Relaxed structures: amorphous Si53Y25Al22 oxide

A learned potential made each cell by melting and quenching, and DFT then relaxed it at 0 K.

A cell of the glass, with its volume free (Al7O62Si19Y9), relaxed in r2SCAN+rVV10:
97
Lattice="10.883 0 0 0 10.883 0 0 0 10.883" pbc="T T T"
Si 6.99 8.53 0.112
O 1.66 8.586 0.059
O 1.033 4.963 0.239
O 2.882 2.748 0.445
O 3.974 5.257 0.489
O 10.323 9.895 0.497
O 5.682 9.187 0.749
O 0.717 1.313 1.12
O 7.78 7.605 1.104
Al 9.897 1.726 1.218
Si 0.507 8.836 1.175
Si 8.458 4.433 1.438
O 10.534 7.397 1.351
O 7.008 3.782 1.621
Si 2.019 2.046 1.651
O 9.758 3.45 1.658
Y 5.153 2.559 1.776
O 6.063 0.601 1.954
Si 3.861 5.671 2.065
Si 5.647 9.915 2.2
Al 8.952 7.305 2.264
Y 0.43 5.085 2.394
O 2.357 6.254 2.431
O 3.222 1.39 2.51
O 9.022 5.582 2.544
O 1.173 9.084 2.609
O 1.499 3.204 2.72
O 4.805 6.809 2.658
O 9.351 1.05 2.853
O 3.975 4.232 2.9
O 4.203 9.782 2.951
O 6.837 9.444 3.192
Y 3.308 7.966 3.674
O 9.247 8.216 3.78
Y 7.204 0.514 4.012
O 5.493 2.006 4.011
Al 2.681 3.662 3.986
O 0.866 0.509 4.166
Si 10.294 1.148 4.182
Y 3.55 0.59 4.533
O 1.479 4.805 4.615
O 7.344 6.581 4.578
Y 0.316 9.236 4.605
O 10.237 2.609 4.907
O 1.37 7.327 4.994
Si 8.296 7.775 5.05
O 9.364 0.159 5.249
O 5.486 4.803 5.198
O 7.629 2.547 5.339
O 3.196 2.707 5.317
Al 5.914 3.123 5.277
O 5.161 7.604 5.459
O 2.562 9.553 5.519
O 5.412 10.443 5.469
Si 6.131 6.191 5.628
Si 1.496 5.93 5.752
O 7.476 8.925 5.86
Si 9.05 2.949 5.972
O 9.43 7.237 6.101
Si 5.831 9.028 6.079
O 9.045 4.537 6.172
O 2.871 5.784 6.647
O 0.386 10.203 6.702
O 5.477 2.583 6.897
O 0.388 5.663 6.912
Si 9.655 5.839 6.893
Si 2.003 10.166 6.936
Al 9.838 0.247 7.013
O 2.663 0.72 7.068
O 6.762 6.148 7.112
O 9.41 2 7.319
Y 3.361 2.632 7.543
O 5.456 8.873 7.662
O 7.019 0.801 8.343
Si 3.035 5.87 8.253
O 2.115 9.364 8.322
Si 6.107 2.125 8.364
O 9.198 5.783 8.417
O 4.562 6.358 8.5
O 9.553 10.818 8.73
O 7.329 3.17 8.821
O 2.769 4.409 8.901
Si 5.135 7.863 8.856
Al 8.479 1.559 9.043
O 2.001 6.881 9.021
Y 7.193 5.327 9.118
O 4.769 2.255 9.234
O 10.136 8.28 9.37
Si 2.402 8.405 9.553
O 6.448 7.522 9.766
O 3.984 8.475 9.794
Si 9.53 9.646 9.922
Y 10.502 6.29 10.1
O 7.949 9.61 10.29
O 8.989 1.63 10.66
Al 2.618 4.349 10.713
O 8.634 5.195 10.862

A cell of the glass, with its volume free (Al9O65Si19Y9), relaxed in r2SCAN+rVV10:
102
Lattice="11.0166 0 0 0 11.0166 0 0 0 11.0166" pbc="T T T"
Y 7.503 0.999 0.059
O 8.882 10.048 0.058
Si 10.367 10.726 0.102
O 5.785 10.596 0.225
Al 8.298 8.48 0.412
O 9.665 7.455 0.463
O 7.097 3.187 0.551
Si 9.481 5.872 0.553
Al 1.709 8.679 0.607
O 5.514 5.908 0.753
O 9.99 1.109 0.86
O 0.44 9.864 0.919
Y 5.197 8.09 1.003
O 10.83 5.215 1.143
O 3.262 9.248 1.159
O 3.582 0.752 1.314
O 1.645 7.075 1.273
O 4.194 3.893 1.353
Y 2.501 2.769 1.722
O 8.36 5.594 1.699
Al 7.526 4.065 1.977
Si 0.838 5.999 2.126
O 7.49 8.489 2.057
Al 4.834 5.272 2.341
O 7.717 0.126 2.384
Al 3.671 10.28 2.577
O 5.35 9.745 2.655
O 1.627 4.769 2.836
O 4.387 6.993 2.787
Y 9.596 1.037 2.919
Si 6.916 9.84 2.898
O 8.417 2.898 3.014
O 6.434 4.743 3.201
O 0.024 6.924 3.329
Y 8.502 6.773 3.814
O 3.019 8.975 3.806
O 3.495 0.389 3.922
O 2.511 2.744 3.994
O 4.169 4.822 3.996
Si 3.638 7.508 4.133
O 9.446 4.951 4.195
Al 2.51 4.517 4.443
Si 8.828 3.541 4.495
O 2.283 6.53 4.525
O 7.133 9.553 4.474
Al 5.629 4.077 4.737
O 0.638 0.491 4.758
Si 3.599 1.785 4.752
O 5.058 2.437 4.819
Si 0.752 7.147 4.799
O 9.2 0.061 4.941
O 9.961 2.438 4.921
O 9.308 8.389 5.028
O 4.554 7.514 5.442
Si 8.451 9.681 5.431
O 7.525 3.624 5.473
Si 10.413 1.007 5.607
O 1.03 8.502 5.586
Y 2.368 10.261 5.605
O 0.038 6.21 5.91
O 3.099 1.281 6.224
O 2.444 4.23 6.188
O 5.636 5.061 6.28
O 8.239 6.226 6.266
Al 7.295 4.791 6.847
Si 9.749 6.296 6.934
Al 4.745 6.532 6.859
O 8.074 10.072 6.926
O 10.327 1.144 7.19
O 5.886 0.811 7.267
O 1.069 10.304 7.508
O 9.808 4.808 7.603
O 3.306 9.126 7.598
Si 2.734 4.654 7.711
O 3.13 6.259 7.652
Y 1.152 8.016 7.787
Si 7.027 10.898 7.905
O 10.12 7.444 7.975
Y 4.126 1.614 8.088
O 5.945 6.921 8.093
Si 0.401 0.527 8.246
O 7.564 4.032 8.449
O 3.962 3.831 8.462
O 6.219 9.594 8.477
O 1.409 1.787 8.605
O 1.412 4.44 8.673
Si 9.13 4.202 8.944
O 7.803 0.689 9.047
Si 6.057 8.156 9.102
Si 3.378 9.262 9.188
O 10.211 3.067 9.407
Si 0.852 3.115 9.468
O 10.793 11.014 9.609
O 3.609 10.825 9.679
O 4.543 8.281 9.828
O 1.98 8.656 9.829
O 9.036 5.242 10.172
O 4.938 1.865 10.281
O 6.993 7.943 10.407
Y 5.368 4.114 10.493
O 1.437 2.98 10.935
Si 4.465 0.463 10.984

A cell of the glass, with its volume free (Al9O65Si19Y9), relaxed in r2SCAN+rVV10:
102
Lattice="10.8562 0 0 0 10.8562 0 0 0 10.8562" pbc="T T T"
Y 7.255 8.158 0.086
O 3.638 4.91 0.249
O 5.363 7.039 0.313
O 8.3 6.189 0.366
Al 10.036 6.552 0.443
Y 3.305 2.682 0.503
Si 0.073 9.462 0.54
O 9.741 8.356 0.628
O 7.931 3.522 0.734
Al 2.118 5.665 0.8
O 10.388 10.782 1.296
O 7.393 10.009 1.413
O 1.212 9.16 1.712
O 1.776 1.488 1.784
Y 3.357 8.428 1.844
O 1.911 4.116 1.946
O 10.473 6.145 2.144
Si 7.422 3.802 2.213
O 2.49 6.592 2.266
O 5.799 4.215 2.359
Al 1.139 10.844 2.431
O 5.134 0.506 2.547
Si 6.334 10.242 2.579
O 5.586 8.757 2.758
Y 9.173 9.642 2.949
Al 1.737 2.722 3.003
O 8.253 4.947 3.011
O 8.476 7.625 3.132
O 7.559 2.484 3.195
Si 9.229 6.218 3.208
O 2.789 10.354 3.168
Si 3.924 0.506 3.701
Y 1.472 5.533 3.744
O 0.022 0.167 3.85
Si 5.193 4.791 3.792
O 3.254 1.983 3.93
O 5.751 6.31 3.909
O 7.27 10.45 3.905
O 3.634 4.69 4.163
Si 5.346 7.846 4.167
O 0.837 3.357 4.324
O 3.76 8.053 4.308
O 10.113 6.06 4.621
Si 7.219 2.767 4.75
O 5.846 3.733 4.907
O 10.134 9.001 5.088
O 4.64 10.798 5.071
O 6.188 8.551 5.369
Si 0.066 10.425 5.397
Al 6.428 10.616 5.486
O 8.284 3.682 5.554
O 6.847 1.501 5.659
Y 3.174 3.203 5.867
Al 10.211 7.356 5.871
O 1.567 10.411 5.896
O 1.727 4.989 6.048
O 1.171 7.533 6.101
Y 10.447 3.808 6.181
Y 3.193 9.199 6.174
O 10 0.4 6.459
O 3.555 6.732 6.609
O 8.617 7.448 6.709
Si 1.985 6.354 6.852
O 1.438 2.531 7.005
O 6.188 6.198 6.966
Al 6.932 8.071 7.044
O 7.063 10.008 7.07
O 10.217 5.861 7.28
O 4.666 2.843 7.528
Y 7.022 3.525 7.468
Si 4.831 6.727 7.622
O 8.995 2.453 7.651
O 5.204 8.33 7.814
Si 9.684 1.031 7.943
O 4.295 0.158 7.979
Si 8.812 6.552 8.187
O 6.554 1.423 8.423
O 1.687 6.175 8.418
O 2.851 8.787 8.373
Si 7.168 10.759 8.541
Si 4.862 1.582 8.559
Si 1.069 2.578 8.591
O 0.136 3.962 8.624
O 8.22 5.029 8.671
O 8.746 0.019 8.838
O 7.638 7.613 8.804
O 0.141 1.273 8.859
O 4.275 6.075 8.941
Si 0.308 5.554 8.992
Al 4.536 9.589 9.024
O 10.026 6.76 9.374
O 2.234 2.744 9.617
O 6.277 9.898 9.593
Si 2.316 8.678 9.884
O 6.023 4.62 10.045
O 0.857 9.426 9.985
O 4.683 1.712 10.127
Al 7.7 4.783 10.404
Si 4.868 5.692 10.399
O 3.6 9.518 10.582
O 0.568 5.461 10.686
O 2.334 7.349 10.78

A cell of the glass, with its volume free (Al7O62Si19Y9), relaxed in r2SCAN+rVV10:
97
Lattice="10.791 0 0 0 10.791 0 0 0 10.791" pbc="T T T"
O 5.291 6.934 0.081
O 7.598 4.513 0.179
Al 3.493 6.687 0.418
O 5.333 3.732 0.544
Al 9.316 4.392 0.474
O 7.431 8.462 0.54
O 2.591 0.535 0.644
O 9.747 6.168 0.663
Si 1.058 1.077 0.823
O 1.295 2.701 0.845
O 4.859 9.288 0.892
Si 5.904 8.092 1.034
Y 3.576 2.726 1.11
Si 8.132 9.912 1.136
Si 6.741 3.755 1.342
O 1.165 5.152 1.287
O 7.153 2.185 1.513
Al 3.753 10.407 1.526
Si 0.209 6.35 1.814
O 9.492 9.536 1.8
O 4.81 1.028 1.937
O 9.431 3.615 1.998
O 0.724 7.815 2.077
O 3.457 6.728 2.15
O 7.039 10.434 2.231
O 0.504 0.883 2.332
Si 6.382 1.097 2.384
O 5.932 7.52 2.579
O 6.639 4.461 2.762
Y 0.419 3.282 2.942
O 2.776 9.824 2.879
O 3.376 3.568 3.113
Y 0.243 9.582 3.247
O 10.5 5.751 3.301
Si 4.544 6.996 3.253
O 6.552 1.552 3.972
O 4.647 5.766 4.317
Si 3.459 9.647 4.318
Y 7.808 3.913 4.43
Si 3.91 4.281 4.43
O 4.141 8.135 4.411
O 4.704 10.642 4.429
O 9.966 8.109 4.643
O 9.522 2.624 4.666
Si 10.133 6.486 4.738
Si 6.108 0.384 5.053
O 8.734 5.779 5.207
O 7.189 10.054 5.269
O 10.224 0.136 5.426
O 1.073 2.424 5.396
O 5.048 3.538 5.367
O 2.338 9.754 5.448
O 2.667 4.442 5.453
Si 10.367 1.713 5.725
O 0.489 6.069 5.777
Y 8.827 9.139 6.272
Si 1.933 3.378 6.431
Y 5.076 7.501 6.448
O 5.701 1.026 6.49
O 7.1 7.49 6.457
O 7.058 4.483 6.552
Si 5.502 4.19 6.797
O 3.014 2.342 7.086
Al 8.064 6.033 7.057
Al 2.556 9.636 7.177
O 10.174 2.167 7.304
O 4.416 9.566 7.263
O 4.838 5.569 7.353
Al 0.042 5.742 7.421
O 9.52 7.184 7.525
O 1.209 4.228 7.606
O 9.353 4.652 7.62
Si 5.436 10.782 7.732
O 2.259 8.024 7.776
O 5.219 3.26 8.135
O 1.472 10.651 8.071
Si 9.376 3.171 8.348
O 6.853 10.305 8.294
O 9.512 10.406 8.314
Si 3.907 2.28 8.433
O 8.091 2.253 8.712
O 4.538 0.831 8.786
O 7.45 6.238 8.832
Al 8.116 0.522 9.027
O 0.692 6.312 9.05
Si 0.206 10.381 9.019
Si 1.522 7.731 9.187
O 0.259 8.784 9.487
Y 5.701 5.137 9.642
O 3.059 2.734 9.681
Y 8.991 7.402 9.73
O 10.063 3.63 9.807
Y 1.515 4.31 9.939
O 0.21 0.563 10.324
O 3.434 5.244 10.268
O 2.498 7.852 10.429
O 8.165 0.085 10.674

A cell of the glass, with its volume free (Al9O65Si19Y9), relaxed in r2SCAN+rVV10:
102
Lattice="10.9692 0 0 0 10.9692 0 0 0 10.9692" pbc="T T T"
O 1.535 1.02 0.069
Si 0.189 0.125 0.209
O 1.756 5.684 0.558
O 3.3 9.451 0.813
Y 0.953 8.014 0.901
Y 5.744 5.312 0.973
O 9.338 5.226 1.221
O 6.5 9.745 1.221
O 7.685 1.481 1.392
O 7.322 6.95 1.379
O 9.782 7.882 1.683
O 10.517 10.884 1.653
Y 4.709 10.847 1.804
Si 8.825 6.575 1.923
Y 8.51 9.848 1.887
Si 2.418 5.192 1.959
O 3.959 5.591 2.037
O 6.204 3.554 2.073
O 2.073 3.664 2.291
O 3.468 1.385 2.564
Si 7.165 2.455 2.67
O 1.582 6.273 2.924
O 1.058 9.366 2.973
Si 2.308 2.298 3.212
O 0.921 1.501 3.337
Al 0.18 10.953 3.366
O 6.292 1.288 3.459
O 8.32 3.114 3.546
O 8.614 6.287 3.545
O 7.816 8.848 3.943
O 9.413 10.83 3.894
O 5.052 10.169 4.056
Al 8.104 4.69 4.221
O 6.55 5.475 4.529
Si 1.163 6.113 4.493
Si 1.453 8.944 4.496
Al 7.208 7.215 4.563
O 3.029 8.601 4.559
O 2.693 2.816 4.694
O 10.93 5.096 4.724
Si 5.853 0.461 4.764
O 5.419 7.646 4.761
O 0.682 7.591 4.947
Si 8.453 10.018 4.884
Si 4.512 8.944 5.064
O 0.881 10.21 5.33
O 2.428 5.515 5.37
O 7.197 10.878 5.52
Y 4.748 5.656 5.723
O 4.898 1.028 5.906
O 8.664 4.574 5.909
Al 2.221 3.792 6.018
O 6.581 3.06 6.111
O 9.237 9.46 6.18
Al 10.395 4.742 6.329
O 7.744 7.37 6.263
O 4.609 9.402 6.575
Al 5.028 2.563 6.691
O 0.626 3.498 6.808
O 3.844 3.815 6.781
Si 7.548 3.995 7.016
Si 8.341 8.501 7.203
O 1.791 8.109 7.528
Y 0.398 9.783 7.497
O 6.44 5.095 7.563
O 10.393 5.824 7.643
O 4.181 6.601 7.752
O 8.568 3.283 8.026
Y 5.563 10.591 7.989
O 9.552 0.142 8.155
O 9.604 8.18 8.221
O 7.276 9.228 8.168
O 1.212 0.878 8.337
O 5.259 1.938 8.331
Y 10.48 2.382 8.439
Si 2.673 7.049 8.35
O 2.086 5.583 8.717
Al 5.301 5.637 8.799
Si 9.904 6.706 8.866
O 3.217 10.632 9.35
Si 8.898 0.051 9.617
Si 2.239 0.95 9.574
O 3.083 2.33 9.632
O 8.604 6.103 9.631
O 7.504 0.922 9.718
Si 4.656 2.648 9.668
O 4.887 4.223 9.817
O 2.915 7.866 9.8
O 5.174 9.346 9.773
O 10.672 4.063 9.955
Al 0.986 5.3 10.02
O 0.083 6.864 10.009
O 5.741 6.59 10.141
Si 3.628 9.257 10.221
O 10.009 1.046 10.398
Y 6.962 8.303 10.47
O 0.547 9.687 10.458
O 7.694 3.502 10.635
Al 9.064 4.622 10.574
O 8.739 9.729 10.552
O 5.474 1.883 10.893
Si 7.146 2.015 10.896
